Relaxed structures from a DFT study of the gas-phase ligand exchange ZnCl2 + AlH(CH3)2 → ZnHCl + Al(CH3)2Cl

They can include metastable forms and fragments. Learned potentials proposed many of the starting structures.

The products' complex (1 Al, 2 C, 2 Cl, 7 H and 1 Zn atoms, singlet), relaxed in ωB97X-D3(BJ):
13
pbc="F F F"
Zn -1.585 -1.585 1.925
Cl -1.522 0.656 1.359
Cl 0.06 -2.102 0.385
Al 0.127 0.133 -0.158
C -0.62 0.329 -1.939
H -1.588 -0.191 -2.038
H -0.787 1.39 -2.192
H 0.057 -0.087 -2.704
C 1.802 0.854 0.507
H 1.821 1.956 0.442
H 2.659 0.478 -0.079
H 1.977 0.582 1.56
H -2.401 -2.413 2.931

An intermediate (1 Al, 2 C, 2 Cl, 7 H and 1 Zn atoms, singlet), relaxed in ωB97X-D3(BJ):
13
pbc="F F F"
Zn 2.143 -1.046 0.757
Cl 0.938 0.552 1.971
Cl 3.953 -1.96 1.345
Al -0.191 0.151 0.028
C 0.027 1.657 -1.177
H 1.073 2.003 -1.225
H -0.586 2.514 -0.849
H -0.289 1.405 -2.204
C -1.781 -0.897 0.399
H -2.559 -0.275 0.874
H -2.217 -1.316 -0.523
H -1.574 -1.737 1.083
H 1.063 -1.05 -0.479

The reactants' complex (1 Al, 2 C, 2 Cl, 7 H and 1 Zn atoms, singlet), relaxed in ωB97X-D3(BJ):
13
pbc="F F F"
Zn 0.831 -1.891 0.237
Cl 1.277 -3.746 1.163
Cl 0.184 -1.548 -1.941
Al 0.226 0.48 -0.885
C -1.605 1.106 -0.717
H -1.67 2.053 -0.156
H -2.245 0.37 -0.201
H -2.053 1.284 -1.71
C 0.844 -0.026 1.145
H 0.758 1.074 1.054
H 0.131 -0.278 1.948
H 1.867 -0.156 1.536
H 1.457 1.278 -1.473
